Relaxed structures from a DFT study of I2 adsorbed on Ni/Si-terminated NiSi(111)

They can include metastable forms and reference structures, such as a clean host or a free molecule. Learned potentials proposed many of the starting structures, and made any amorphous part.

A slab (I2Ni42Si48), relaxed in rev-vdW-DF2 with the first 51 atoms held:
92
Lattice="12.2077 0 0 -3.6401 9.4845 0 0 0 27.5" pbc="T T F"
Si 10.925 0.632 6
Si 5.643 3.794 6
Si 0.36 6.955 6
Ni 10.224 2.833 6.214
Ni 4.942 5.995 6.214
Ni -0.341 9.156 6.214
Si 5.426 0.475 6.349
Si 0.144 3.637 6.349
Si 7.069 6.798 6.349
Si 1.746 1.488 6.425
Si 8.671 4.65 6.425
Si 3.389 7.811 6.425
Ni 3.874 2.291 6.56
Ni -1.409 5.453 6.56
Ni 5.516 8.614 6.56
Si 8.455 1.331 6.774
Si 3.172 4.492 6.774
Si -2.11 7.654 6.774
Ni 6.365 2.25 7.511
Ni 1.083 5.412 7.511
Ni 8.008 8.573 7.511
Ni -0.119 1.743 7.78
Ni 6.806 4.905 7.78
Ni 1.523 8.066 7.78
Si 9.998 2.662 8.517
Si 4.716 5.824 8.517
Si -0.567 8.985 8.517
Ni 2.372 1.702 8.731
Ni 9.297 4.863 8.731
Ni 4.015 8.025 8.731
Si 6.102 0.357 8.942
Si 4.499 2.505 8.866
Si 0.82 3.518 8.942
Si -0.783 5.667 8.866
Si 7.745 6.68 8.942
Si 6.142 8.828 8.866
Ni 8.229 1.16 9.077
Ni 2.947 4.321 9.077
Ni -2.336 7.483 9.077
Si 0.603 0.2 9.291
Si 7.528 3.361 9.291
Si 2.246 6.522 9.291
Ni 10.721 1.119 10.028
Ni 5.438 4.28 10.028
Ni 0.156 7.441 10.028
Ni 4.236 0.612 10.296
Ni -1.046 3.773 10.296
Ni 5.879 6.934 10.296
Si 2.147 1.531 11.033
Si 9.072 4.692 11.033
Si 3.789 7.854 11.033
Ni 6.696 0.557 11.234
Ni 1.44 3.715 11.225
Ni 8.349 6.88 11.246
Si 8.848 1.333 11.412
Si 3.575 4.501 11.398
Si -1.709 7.652 11.414
Si 5.18 2.37 11.471
Ni 7.317 3.143 11.544
Si -0.111 5.527 11.493
Si 6.796 8.708 11.472
Ni 0.375 0 11.578
Ni 2.031 6.316 11.583
Si -0.314 2.224 11.79
Si 6.61 5.364 11.81
Si 1.341 8.528 11.784
Ni 9.777 3.139 12.528
Ni -0.8 9.444 12.526
Ni 4.479 6.282 12.57
Ni 3.288 2.598 12.835
Ni -1.997 5.773 12.859
Ni 4.883 8.978 12.861
Si 1.278 3.445 13.633
Si 8.199 6.634 13.63
Ni 5.751 2.527 13.695
Ni 0.448 5.679 13.719
Ni 7.37 8.87 13.695
Si 0.945 0.042 13.934
Si 7.873 3.235 13.893
Si 9.506 1.256 14.023
Ni -0.491 1.862 13.983
Si 4.209 4.364 13.974
Ni 6.424 5.056 14.031
Si 2.583 6.355 13.959
Si -1.06 7.556 14.048
Ni 1.156 8.156 13.972
Si 6.688 0.276 14.11
Si 4.279 0.873 14.076
Si -1.078 4.066 14.238
Si 5.811 7.321 14.152
I 5.664 6.402 16.511
I 7.054 0.427 16.675

A slab (I2Ni42Si48), relaxed in rev-vdW-DF2 with the first 51 atoms held:
92
Lattice="12.2077 0 0 -3.6401 9.4845 0 0 0 27.5" pbc="T T F"
Si 10.925 0.632 6
Si 5.643 3.794 6
Si 0.36 6.955 6
Ni 10.224 2.833 6.214
Ni 4.942 5.995 6.214
Ni -0.341 9.156 6.214
Si 5.426 0.475 6.349
Si 0.144 3.637 6.349
Si 7.069 6.798 6.349
Si 1.746 1.488 6.425
Si 8.671 4.65 6.425
Si 3.389 7.811 6.425
Ni 3.874 2.291 6.56
Ni -1.409 5.453 6.56
Ni 5.516 8.614 6.56
Si 8.455 1.331 6.774
Si 3.172 4.492 6.774
Si -2.11 7.654 6.774
Ni 6.365 2.25 7.511
Ni 1.083 5.412 7.511
Ni 8.008 8.573 7.511
Ni -0.119 1.743 7.78
Ni 6.806 4.905 7.78
Ni 1.523 8.066 7.78
Si 9.998 2.662 8.517
Si 4.716 5.824 8.517
Si -0.567 8.985 8.517
Ni 2.372 1.702 8.731
Ni 9.297 4.863 8.731
Ni 4.015 8.025 8.731
Si 6.102 0.357 8.942
Si 4.499 2.505 8.866
Si 0.82 3.518 8.942
Si -0.783 5.667 8.866
Si 7.745 6.68 8.942
Si 6.142 8.828 8.866
Ni 8.229 1.16 9.077
Ni 2.947 4.321 9.077
Ni -2.336 7.483 9.077
Si 0.603 0.2 9.291
Si 7.528 3.361 9.291
Si 2.246 6.522 9.291
Ni 10.721 1.119 10.028
Ni 5.438 4.28 10.028
Ni 0.156 7.441 10.028
Ni 4.236 0.612 10.296
Ni -1.046 3.773 10.296
Ni 5.879 6.934 10.296
Si 2.147 1.531 11.033
Si 9.072 4.692 11.033
Si 3.789 7.854 11.033
Ni 6.715 0.554 11.242
Ni 1.439 3.716 11.223
Ni 8.366 6.879 11.229
Si 8.858 1.341 11.412
Si 3.575 4.509 11.408
Si -1.711 7.677 11.385
Si 5.169 2.372 11.478
Si -0.114 5.526 11.492
Si 6.812 8.688 11.491
Ni 0.378 0.007 11.576
Ni 7.308 3.165 11.573
Ni 2.019 6.325 11.568
Si -0.318 2.228 11.797
Si 6.611 5.384 11.793
Si 1.317 8.543 11.815
Ni 9.763 3.139 12.537
Ni 4.497 6.301 12.527
Ni -0.822 9.461 12.576
Ni 3.28 2.635 12.848
Ni -2.001 5.784 12.855
Ni 4.926 8.938 12.858
Si 1.264 3.457 13.635
Si 8.194 6.632 13.634
Si 6.566 0.291 13.65
Ni 5.729 2.541 13.704
Ni 0.445 5.7 13.716
Ni 7.343 8.861 13.723
Si 0.896 0.075 13.938
Si 7.863 3.216 13.938
Si 2.597 6.382 13.898
Si 9.482 1.253 14.036
Ni -0.52 1.887 13.992
Si 4.219 4.417 14.036
Ni 6.43 5.036 13.989
Si -1.14 7.571 14.007
Ni 1.135 8.201 14.034
Si 4.212 0.946 14.171
Si -1.1 4.086 14.232
Si 5.834 7.232 14.243
I 0.077 7.19 16.476
I -0.244 7.148 19.41

A slab (I2Ni42Si48), relaxed in rev-vdW-DF2 with the first 51 atoms held:
92
Lattice="12.2077 0 0 -3.6401 9.4845 0 0 0 27.5" pbc="T T F"
Si 10.925 0.632 6
Si 5.643 3.794 6
Si 0.36 6.955 6
Ni 10.224 2.833 6.214
Ni 4.942 5.995 6.214
Ni -0.341 9.156 6.214
Si 5.426 0.475 6.349
Si 0.144 3.637 6.349
Si 7.069 6.798 6.349
Si 1.746 1.488 6.425
Si 8.671 4.65 6.425
Si 3.389 7.811 6.425
Ni 3.874 2.291 6.56
Ni -1.409 5.453 6.56
Ni 5.516 8.614 6.56
Si 8.455 1.331 6.774
Si 3.172 4.492 6.774
Si -2.11 7.654 6.774
Ni 6.365 2.25 7.511
Ni 1.083 5.412 7.511
Ni 8.008 8.573 7.511
Ni -0.119 1.743 7.78
Ni 6.806 4.905 7.78
Ni 1.523 8.066 7.78
Si 9.998 2.662 8.517
Si 4.716 5.824 8.517
Si -0.567 8.985 8.517
Ni 2.372 1.702 8.731
Ni 9.297 4.863 8.731
Ni 4.015 8.025 8.731
Si 6.102 0.357 8.942
Si 4.499 2.505 8.866
Si 0.82 3.518 8.942
Si -0.783 5.667 8.866
Si 7.745 6.68 8.942
Si 6.142 8.828 8.866
Ni 8.229 1.16 9.077
Ni 2.947 4.321 9.077
Ni -2.336 7.483 9.077
Si 0.603 0.2 9.291
Si 7.528 3.361 9.291
Si 2.246 6.522 9.291
Ni 10.721 1.119 10.028
Ni 5.438 4.28 10.028
Ni 0.156 7.441 10.028
Ni 4.236 0.612 10.296
Ni -1.046 3.773 10.296
Ni 5.879 6.934 10.296
Si 2.147 1.531 11.033
Si 9.072 4.692 11.033
Si 3.789 7.854 11.033
Ni 6.727 0.556 11.214
Ni 1.448 3.728 11.208
Ni 8.341 6.885 11.269
Si 8.857 1.365 11.399
Si 3.585 4.522 11.41
Si -1.711 7.661 11.417
Si 6.801 8.713 11.444
Si 5.174 2.364 11.488
Ni 7.307 3.148 11.535
Si -0.111 5.534 11.501
Ni 0.386 0.009 11.577
Ni 2.029 6.335 11.58
Si -0.3 2.237 11.777
Si 6.586 5.366 11.795
Si 1.332 8.551 11.795
Ni -0.786 9.461 12.536
Ni 4.456 6.319 12.606
Ni 9.727 3.114 12.657
Ni 3.289 2.608 12.84
Ni 4.929 9.001 12.849
Ni -2.011 5.772 12.866
Si 6.56 0.317 13.632
Si 1.29 3.49 13.608
Ni 7.409 8.843 13.649
Ni 5.741 2.563 13.714
Ni 0.434 5.713 13.729
Si 8.163 6.595 13.654
Si 7.815 3.463 13.849
Si 0.962 0.032 13.948
Ni -0.433 1.867 13.955
Si 4.15 4.39 14.005
Ni 6.322 5.122 14.001
Si 2.556 6.434 13.965
Si -1.069 7.571 14.029
Ni 1.127 8.223 13.986
Si 9.601 1.165 14.079
Si 4.213 0.938 14.237
Si 5.787 7.37 14.216
Si -1.054 4.077 14.261
I 8.813 1.696 16.477
I 5.36 6.983 16.651

A slab (I2Ni42Si48), relaxed in rev-vdW-DF2 with the first 51 atoms held:
92
Lattice="12.2077 0 0 -3.6401 9.4845 0 0 0 27.5" pbc="T T F"
Si 10.925 0.632 6
Si 5.643 3.794 6
Si 0.36 6.955 6
Ni 10.224 2.833 6.214
Ni 4.942 5.995 6.214
Ni -0.341 9.156 6.214
Si 5.426 0.475 6.349
Si 0.144 3.637 6.349
Si 7.069 6.798 6.349
Si 1.746 1.488 6.425
Si 8.671 4.65 6.425
Si 3.389 7.811 6.425
Ni 3.874 2.291 6.56
Ni -1.409 5.453 6.56
Ni 5.516 8.614 6.56
Si 8.455 1.331 6.774
Si 3.172 4.492 6.774
Si -2.11 7.654 6.774
Ni 6.365 2.25 7.511
Ni 1.083 5.412 7.511
Ni 8.008 8.573 7.511
Ni -0.119 1.743 7.78
Ni 6.806 4.905 7.78
Ni 1.523 8.066 7.78
Si 9.998 2.662 8.517
Si 4.716 5.824 8.517
Si -0.567 8.985 8.517
Ni 2.372 1.702 8.731
Ni 9.297 4.863 8.731
Ni 4.015 8.025 8.731
Si 6.102 0.357 8.942
Si 4.499 2.505 8.866
Si 0.82 3.518 8.942
Si -0.783 5.667 8.866
Si 7.745 6.68 8.942
Si 6.142 8.828 8.866
Ni 8.229 1.16 9.077
Ni 2.947 4.321 9.077
Ni -2.336 7.483 9.077
Si 0.603 0.2 9.291
Si 7.528 3.361 9.291
Si 2.246 6.522 9.291
Ni 10.721 1.119 10.028
Ni 5.438 4.28 10.028
Ni 0.156 7.441 10.028
Ni 4.236 0.612 10.296
Ni -1.046 3.773 10.296
Ni 5.879 6.934 10.296
Si 2.147 1.531 11.033
Si 9.072 4.692 11.033
Si 3.789 7.854 11.033
Ni 1.441 3.718 11.227
Ni 6.707 0.564 11.261
Ni 8.348 6.89 11.264
Si 8.857 1.347 11.413
Si 3.579 4.516 11.415
Si -1.707 7.666 11.423
Si 5.169 2.382 11.456
Si -0.111 5.528 11.494
Si 6.812 8.708 11.467
Ni 0.387 0.006 11.583
Ni 7.308 3.163 11.571
Ni 2.029 6.324 11.574
Si -0.315 2.226 11.793
Si 6.61 5.378 11.773
Si 1.326 8.535 11.773
Ni 9.773 3.137 12.541
Ni 4.483 6.298 12.589
Ni -0.801 9.455 12.587
Ni 3.285 2.618 12.822
Ni 4.923 8.952 12.834
Ni -2.004 5.763 12.857
Si 1.282 3.437 13.636
Si 6.538 0.257 13.663
Ni 5.738 2.507 13.675
Ni 0.448 5.675 13.721
Si 8.182 6.603 13.662
Ni 7.374 8.846 13.689
Si 7.868 3.192 13.927
Si 0.936 0.057 13.958
Si 9.507 1.228 14.027
Ni -0.5 1.863 13.983
Si 4.216 4.367 14.003
Ni 6.429 5.012 13.951
Si 2.578 6.374 13.953
Si -1.079 7.535 14.013
Ni 1.133 8.175 13.951
Si 4.165 0.959 14.226
Si -1.079 4.065 14.24
Si 5.805 7.284 14.228
I 3.607 0.873 16.66
I 5.231 7.188 16.661

A slab (I2Ni42Si48), relaxed in rev-vdW-DF2 with the first 51 atoms held:
92
Lattice="12.2077 0 0 -3.6401 9.4845 0 0 0 27.5" pbc="T T F"
Si 10.925 0.632 6
Si 5.643 3.794 6
Si 0.36 6.955 6
Ni 10.224 2.833 6.214
Ni 4.942 5.995 6.214
Ni -0.341 9.156 6.214
Si 5.426 0.475 6.349
Si 0.144 3.637 6.349
Si 7.069 6.798 6.349
Si 1.746 1.488 6.425
Si 8.671 4.65 6.425
Si 3.389 7.811 6.425
Ni 3.874 2.291 6.56
Ni -1.409 5.453 6.56
Ni 5.516 8.614 6.56
Si 8.455 1.331 6.774
Si 3.172 4.492 6.774
Si -2.11 7.654 6.774
Ni 6.365 2.25 7.511
Ni 1.083 5.412 7.511
Ni 8.008 8.573 7.511
Ni -0.119 1.743 7.78
Ni 6.806 4.905 7.78
Ni 1.523 8.066 7.78
Si 9.998 2.662 8.517
Si 4.716 5.824 8.517
Si -0.567 8.985 8.517
Ni 2.372 1.702 8.731
Ni 9.297 4.863 8.731
Ni 4.015 8.025 8.731
Si 6.102 0.357 8.942
Si 4.499 2.505 8.866
Si 0.82 3.518 8.942
Si -0.783 5.667 8.866
Si 7.745 6.68 8.942
Si 6.142 8.828 8.866
Ni 8.229 1.16 9.077
Ni 2.947 4.321 9.077
Ni -2.336 7.483 9.077
Si 0.603 0.2 9.291
Si 7.528 3.361 9.291
Si 2.246 6.522 9.291
Ni 10.721 1.119 10.028
Ni 5.438 4.28 10.028
Ni 0.156 7.441 10.028
Ni 4.236 0.612 10.296
Ni -1.046 3.773 10.296
Ni 5.879 6.934 10.296
Si 2.147 1.531 11.033
Si 9.072 4.692 11.033
Si 3.789 7.854 11.033
Ni 6.73 0.567 11.208
Ni 8.37 6.879 11.214
Ni 1.416 3.723 11.268
Si 8.867 1.36 11.409
Si 3.571 4.499 11.417
Si -0.125 5.551 11.444
Si -1.708 7.688 11.399
Si 5.171 2.372 11.501
Si 6.817 8.687 11.489
Ni -3.259 9.472 11.534
Ni 7.311 3.173 11.58
Ni 2.028 6.332 11.577
Si -0.339 2.205 11.795
Si 6.615 5.39 11.795
Si 1.342 8.56 11.777
Ni 4.496 6.3 12.536
Ni 9.738 3.157 12.606
Ni -0.839 9.438 12.657
Ni -1.997 5.842 12.85
Ni 4.931 8.931 12.84
Ni 3.271 2.612 12.866
Si 6.572 0.328 13.608
Ni 0.483 5.684 13.65
Si 8.202 6.641 13.632
Ni 5.716 2.551 13.729
Si 1.238 3.436 13.653
Ni 7.382 8.887 13.715
Si 0.888 0.3 13.848
Si 2.604 6.357 13.948
Si 9.432 1.228 14.004
Ni -0.603 1.961 14.001
Si 7.838 3.273 13.965
Si 4.213 4.41 14.029
Ni 6.409 5.061 13.986
Ni 1.208 8.191 13.955
Si -0.967 7.491 14.082
Si -1.138 4.211 14.214
Si 5.854 7.26 14.238
Si 4.227 0.917 14.262
I -1.747 8.011 16.483
I 10.652 3.802 16.65
